Relaxed point defects in NbGeSb (P4/nmm)

Each is one defect in a periodic cell, named by the atoms that it adds and removes. Nearby atoms may have rearranged, and its site needn't be the most stable one. Unless it was free, the lattice is the bulk crystal's, which may come from another functional.

One interstitial S atom (Ge24Nb24SSb24), relaxed in r2SCAN with the lattice free:
73
Lattice="7.551 0 8.2859 0 0 -16.5719 0 11.25 0" pbc="T T T"
Nb 0.669 0.955 -14.486
Nb 0.943 4.714 -14.545
Nb 0.943 8.447 -14.545
Sb 2.839 6.58 -13.374
Sb 2.839 2.921 -13.267
Sb 2.839 10.239 -13.267
Sb 0.934 0.955 -11.485
Sb 0.958 4.714 -11.487
Sb 0.958 8.446 -11.487
Nb 2.839 2.831 -10.313
Nb 2.839 6.58 -10.322
Nb 2.839 10.33 -10.313
Ge 2.839 0.955 -8.279
Ge 6.553 0.955 -8.328
Ge 0.966 2.838 -8.289
Ge 4.712 2.838 -8.289
Ge 2.839 4.71 -8.289
Ge 6.605 4.716 -8.293
Ge 0.962 6.58 -8.295
Ge 4.716 6.58 -8.295
Ge 6.605 8.444 -8.293
Ge 2.839 8.45 -8.289
Ge 0.966 10.322 -8.289
Ge 4.712 10.322 -8.289
Nb 0.983 0.955 -6.268
Nb 4.695 0.955 -6.268
Nb 0.964 4.728 -6.262
Nb 4.714 4.728 -6.262
Nb 0.964 8.432 -6.262
Nb 4.714 8.432 -6.262
Sb 2.839 2.853 -5.105
Sb 6.548 2.884 -5.065
Sb 2.839 6.58 -5.08
Sb 6.629 6.58 -5.102
Sb 2.839 10.308 -5.105
Sb 6.548 10.276 -5.065
Sb 0.929 0.955 -3.235
Sb 4.748 0.955 -3.235
Sb 0.923 4.762 -3.218
Sb 4.754 4.762 -3.218
Sb 0.923 8.399 -3.218
Sb 4.754 8.399 -3.218
Nb 2.839 2.97 -2.121
Nb 2.839 10.191 -2.121
Nb 6.632 2.851 -2.05
Nb 2.839 6.58 -2.02
Nb 6.627 6.58 -2.034
Nb 6.632 10.31 -2.05
Ge 2.839 0.955 -0.726
Ge 6.675 0.955 -0.043
Ge 0.876 2.854 -0.018
Ge 4.801 2.854 -0.018
Ge 2.839 4.697 0.008
Ge 6.624 4.716 -0.007
Ge 0.952 6.58 0.002
Ge 4.726 6.58 0.002
Ge 6.624 8.444 -0.007
Ge 2.839 8.464 0.008
Ge 0.876 10.307 -0.018
Ge 4.801 10.307 -0.018
S 2.839 0.955 1.398
Nb 4.734 4.714 2.027
Nb 4.734 8.447 2.027
Nb 5.009 0.955 2.086
Sb 6.68 2.884 3.221
Sb 6.599 6.58 3.184
Sb 6.68 10.276 3.221
Sb 4.743 0.955 5.087
Sb 4.719 4.714 5.085
Sb 4.719 8.446 5.085
Nb 6.596 2.851 6.236
Nb 6.596 10.31 6.236
Nb 6.601 6.58 6.252
